Relaxed structures: Aea2 Si2CN4(100) on F-43m GaSb(110)

3 cells of Si2CN4(100) on 4 of GaSb(110), with [01-1] along [1-1-2]; the film is strained by +3.2% and +1.2% in the plane and −1.4% along its normal. The learned potential PET-MAD placed the film on the substrate, for up to three pairs of terminations. DFT then relaxed up to 6 Å on each side of the interface, with the rest of the substrate held and the rest of the film rigid, and the same atoms of each slab alone.

The interface (21 C, 44 Ga, 84 N, 44 Sb and 42 Si atoms), relaxed in r2SCAN+rVV10:
235
Lattice="4.3202 6.1097 0 -12.9606 6.1097 0 0 0 56" pbc="T T F"
Sb -2.166 1.736 7.425
Sb -10.806 7.846 7.425
Sb -6.486 7.846 7.425
Sb -2.165 7.846 7.425
Ga -0.007 0.458 8.205
Ga -8.648 6.568 8.205
Ga -4.328 6.568 8.205
Ga -0.007 6.568 8.205
Ga -2.155 3.026 9.763
Ga -10.796 9.136 9.763
Ga -6.476 9.136 9.763
Ga -2.155 9.136 9.763
Sb -8.637 4.568 9.89
Sb -4.317 4.568 9.89
Sb 0.003 4.568 9.89
Sb -8.637 10.677 9.89
Ga 0.003 0.015 12.034
Sb -2.157 1.552 11.998
Ga -8.637 6.124 12.034
Ga -4.317 6.124 12.034
Ga 0.003 6.124 12.034
Sb -10.797 7.662 11.998
Sb -6.477 7.662 11.998
Sb -2.157 7.662 11.998
Ga -6.48 3.055 14.179
Ga -2.16 3.055 14.179
Ga 2.16 3.055 14.179
Sb -8.64 4.582 14.179
Sb -4.32 4.582 14.179
Sb 0 4.582 14.179
Ga -6.48 9.165 14.179
Sb -8.64 10.692 14.179
Ga 0 0 16.339
Sb -2.16 1.527 16.339
Ga -8.64 6.11 16.339
Ga -4.32 6.11 16.339
Ga 0 6.11 16.339
Sb -10.8 7.637 16.339
Sb -6.48 7.637 16.339
Sb -2.16 7.637 16.339
Ga -6.48 3.055 18.5
Ga -2.16 3.055 18.5
Ga 2.16 3.055 18.5
Sb -8.64 4.582 18.5
Sb -4.32 4.582 18.5
Sb 0 4.582 18.5
Ga -6.48 9.165 18.5
Sb -8.64 10.692 18.5
Ga 0 0 20.66
Sb -2.16 1.527 20.66
Ga -8.64 6.11 20.66
Ga -4.32 6.11 20.66
Ga 0 6.11 20.66
Sb -10.8 7.637 20.66
Sb -6.48 7.637 20.66
Sb -2.16 7.637 20.66
Ga -6.48 3.055 22.82
Ga -2.16 3.055 22.82
Ga 2.16 3.055 22.82
Sb -8.64 4.582 22.82
Sb -4.32 4.582 22.82
Sb 0 4.582 22.82
Ga -6.48 9.165 22.82
Sb -8.64 10.692 22.82
Ga -0.013 0.018 24.943
Sb -2.217 1.487 24.936
Sb -10.799 7.623 24.923
Ga -8.64 6.084 24.991
Ga -4.275 6.115 24.99
Sb -6.465 7.595 24.969
Sb -2.125 7.684 25.036
Ga -0.041 6.047 25.063
Ga 2.102 3.19 26.928
Sb -8.578 10.591 27.005
Ga -6.356 3.306 27.069
Ga -2.107 2.776 27.214
Sb -8.711 4.561 27.175
Sb -4.13 4.673 27.228
Ga -6.478 8.991 27.201
Sb -0.112 4.523 27.28
Ga -0.076 0.296 28.709
Ga -4.698 6.732 28.838
Sb -10.824 7.686 28.961
Ga -8.789 6.181 29.278
Sb -2.263 1.294 29.384
Sb -2.84 8.546 29.511
Sb -6.83 7.891 29.598
Ga 0.359 5.267 29.824
N -9.176 5.391 31.018
N 0.612 3.696 31.079
N -2.228 7.491 31.191
Si -10.963 8.793 31.249
Si -7.971 4.234 31.351
Si -0.801 6.543 31.476
N -9.548 9.703 31.556
C -8.503 10.297 31.717
N -6.481 4.944 31.777
N -7.455 10.88 31.848
C -5.556 5.689 32.002
Si -10.41 5.761 32.191
N -4.603 6.396 32.214
N 0.405 7.534 32.233
C -2.846 1.994 32.303
N -1.772 2.538 32.405
Si -0.501 3.688 32.393
N -11.044 7.419 32.373
Si -3.398 7.588 32.449
N -4.103 9.173 32.533
N -1.222 5.246 32.572
N -9.713 5.301 33.744
N 0.459 3.283 33.8
Si 1.116 1.674 33.915
N -2.557 7.275 33.905
Si -4.782 9.789 34.016
Si -1.876 5.682 34.101
N -0.107 0.521 34.228
C 3.218 5.982 34.453
N -6.036 8.768 34.523
N -5.054 3.215 34.626
C -4.082 3.928 34.62
N -3.083 4.606 34.624
N -7.878 7.213 34.589
C -6.973 8.009 34.553
N 2.251 5.289 34.675
Si 0.776 4.494 35.006
Si -9.368 6.487 34.98
Si -2.187 8.545 35.014
N -0.534 5.636 35.188
N -10.63 7.673 35.155
N -3.472 9.718 35.163
N 0.894 3.607 36.499
N -9.186 5.643 36.499
N -1.986 7.68 36.499
Si -7.894 4.48 36.668
Si -0.694 6.516 36.668
Si -10.774 8.553 36.668
N -6.36 5.154 37.019
N 0.84 7.19 37.019
N -9.24 9.227 37.019
C -2.602 1.907 37.172
C -5.482 5.98 37.172
C -8.362 10.053 37.172
N -1.689 2.682 37.327
N -4.569 6.756 37.327
N -7.449 10.829 37.327
Si -0.378 3.713 37.688
Si -10.458 5.749 37.688
Si -3.258 7.786 37.688
N -1.049 5.312 37.865
N -11.129 7.348 37.865
N -3.929 9.385 37.865
N 0.391 3.28 39.181
N -9.69 5.316 39.181
N -2.489 7.353 39.181
Si 1.058 1.678 39.353
Si -1.822 5.751 39.353
Si -4.702 9.824 39.353
N -0.247 0.64 39.71
N -3.128 4.713 39.71
N -6.008 8.786 39.71
C -4.039 3.94 39.866
C 3.161 5.977 39.866
C -6.919 8.013 39.866
N -4.918 3.122 40.019
N 2.282 5.159 40.019
N -7.798 7.195 40.019
Si 0.748 4.485 40.373
Si -9.332 6.522 40.373
Si -2.132 8.559 40.373
N -0.55 5.644 40.539
N -10.63 7.68 40.539
N -3.43 9.717 40.539
N 0.894 3.607 41.871
N -9.186 5.643 41.871
N -1.986 7.68 41.871
Si -7.894 4.48 42.04
Si -0.694 6.516 42.04
Si -10.774 8.553 42.04
N -6.36 5.154 42.391
N 0.84 7.19 42.391
N -9.24 9.227 42.391
C -2.602 1.907 42.544
C -5.482 5.98 42.544
C -8.362 10.053 42.544
N -1.689 2.682 42.699
N -4.569 6.756 42.699
N -7.449 10.829 42.699
Si -0.378 3.713 43.059
Si -10.458 5.749 43.059
Si -3.258 7.786 43.059
N -1.049 5.312 43.237
N -11.129 7.348 43.237
N -3.929 9.385 43.237
N 0.392 3.27 44.553
N -9.688 5.306 44.553
N -2.488 7.343 44.553
Si 1.041 1.658 44.718
Si -1.839 5.731 44.718
Si -4.719 9.804 44.718
N -0.226 0.551 45.064
N -3.106 4.625 45.064
N -5.986 8.698 45.064
C -4.075 3.943 45.296
C 3.125 5.979 45.296
C -6.955 8.016 45.296
N -5.012 3.219 45.543
N 2.188 5.256 45.543
N -7.892 7.292 45.543
Si 0.698 4.469 45.784
Si -9.382 6.506 45.784
Si -2.182 8.542 45.784
N -0.601 5.63 45.926
N -10.681 7.667 45.926
N -3.481 9.703 45.926
N 0.703 3.49 47.257
N -9.378 5.527 47.257
N -2.177 7.564 47.257
Si -8.136 4.31 47.517
Si -0.936 6.346 47.517
Si -11.016 8.383 47.517
N -6.712 5.203 47.945
N 0.488 7.239 47.945
N -9.592 9.276 47.945
C -2.807 1.731 48.004
Si -0.811 3.68 48.038
Si -10.892 5.716 48.038
C -5.687 5.804 48.004
Si -3.691 7.753 48.038
C -8.567 9.877 48.004
N -1.708 2.274 48.057
N -4.588 6.347 48.057
N -7.468 10.42 48.057
N -1.343 5.11 48.56
N -11.424 7.147 48.56
N -4.223 9.184 48.56

The strained slab of Aea2 Si2CN4(100) alone (21 C, 84 N and 42 Si atoms), relaxed in r2SCAN+rVV10:
147
Lattice="4.3202 6.1097 0 -12.9606 6.1097 0 0 0 30.72" pbc="T T F"
N 1.166 3.776 6.659
N -8.914 5.812 6.659
N -1.714 7.849 6.659
N -6.109 5.232 7.097
N 1.091 7.269 7.097
N -8.99 9.306 7.097
C -2.342 2 7.182
Si -7.723 4.847 7.157
C -5.222 6.073 7.182
Si -0.523 6.883 7.157
Si -10.603 8.92 7.157
C -8.102 10.147 7.182
N -1.435 2.771 7.261
N -4.315 6.844 7.261
N -7.195 10.918 7.261
Si -0.127 3.815 7.706
Si -10.208 5.852 7.706
Si -3.007 7.888 7.706
N -0.85 5.402 7.963
N -10.93 7.439 7.963
N -3.73 9.476 7.963
N 0.429 3.26 9.296
N -9.651 5.297 9.296
N -2.451 7.334 9.296
Si 1.096 1.651 9.429
Si -1.784 5.724 9.429
Si -4.664 9.797 9.429
N -0.144 0.504 9.655
N -3.024 4.577 9.656
N -5.904 8.65 9.656
C -4.009 3.919 9.907
C 3.191 5.955 9.907
C -6.889 7.992 9.907
N -4.967 3.22 10.146
N 2.234 5.256 10.146
N -7.847 7.293 10.146
Si 0.752 4.464 10.495
Si -9.329 6.501 10.496
Si -2.128 8.537 10.495
N -0.559 5.611 10.665
N -10.639 7.647 10.665
N -3.439 9.684 10.665
N 0.896 3.586 11.989
N -9.184 5.622 11.989
N -1.984 7.659 11.989
Si -7.892 4.459 12.157
Si -0.692 6.496 12.157
Si -10.772 8.532 12.157
N -6.358 5.133 12.508
N 0.842 7.17 12.508
N -9.238 9.206 12.508
C -2.6 1.886 12.661
C -5.48 5.959 12.661
C -8.36 10.032 12.661
N -1.687 2.662 12.816
N -4.567 6.735 12.816
N -7.447 10.808 12.816
Si -0.376 3.692 13.177
Si -10.456 5.728 13.177
Si -3.256 7.765 13.177
N -1.047 5.291 13.354
N -11.127 7.327 13.354
N -3.927 9.364 13.354
N 0.393 3.259 14.67
N -9.688 5.295 14.67
N -2.487 7.332 14.67
Si 1.06 1.657 14.842
Si -1.82 5.73 14.842
Si -4.701 9.803 14.842
N -0.246 0.619 15.2
N -3.126 4.692 15.2
N -6.006 8.766 15.2
C -4.037 3.92 15.355
C 3.163 5.956 15.355
C -6.917 7.993 15.355
N -4.916 3.101 15.509
N 2.284 5.138 15.509
N -7.796 7.175 15.509
Si 0.75 4.465 15.863
Si -9.33 6.501 15.863
Si -2.13 8.538 15.863
N -0.548 5.623 16.028
N -10.628 7.659 16.028
N -3.428 9.696 16.028
N 0.896 3.586 17.36
N -9.184 5.622 17.36
N -1.984 7.659 17.36
Si -7.892 4.459 17.529
Si -0.692 6.496 17.529
Si -10.772 8.532 17.529
N -6.358 5.133 17.88
N 0.842 7.17 17.88
N -9.238 9.206 17.88
C -2.6 1.886 18.033
C -5.48 5.959 18.033
C -8.36 10.032 18.033
N -1.687 2.662 18.188
N -4.567 6.735 18.188
N -7.447 10.808 18.188
Si -0.376 3.692 18.549
Si -10.456 5.728 18.549
Si -3.256 7.765 18.549
N -1.047 5.291 18.726
N -11.127 7.327 18.726
N -3.927 9.364 18.726
N 0.394 3.249 20.042
N -9.686 5.286 20.042
N -2.486 7.322 20.042
Si 1.043 1.637 20.207
Si -1.837 5.71 20.207
Si -4.717 9.783 20.207
N -0.224 0.531 20.553
N -3.104 4.604 20.553
N -5.984 8.677 20.553
C -4.073 3.922 20.785
C 3.127 5.959 20.785
C -6.953 7.995 20.785
N -5.01 3.198 21.032
N 2.19 5.235 21.032
N -7.89 7.272 21.032
Si 0.7 4.448 21.273
Si -9.381 6.485 21.273
Si -2.18 8.521 21.273
N -0.599 5.609 21.415
N -10.68 7.646 21.415
N -3.479 9.682 21.415
N 0.705 3.47 22.746
N -9.376 5.506 22.746
N -2.175 7.543 22.746
Si -8.134 4.289 23.006
Si -0.934 6.325 23.006
Si -11.014 8.362 23.006
N -6.71 5.182 23.434
N 0.49 7.218 23.434
N -9.59 9.255 23.434
C -2.805 1.71 23.493
N -1.706 2.253 23.547
Si -0.809 3.659 23.527
Si -10.89 5.695 23.527
C -5.685 5.783 23.493
N -4.586 6.327 23.547
Si -3.69 7.732 23.527
C -8.565 9.856 23.493
N -7.466 10.4 23.547
N -1.341 5.09 24.049
N -11.422 7.126 24.049
N -4.221 9.163 24.049
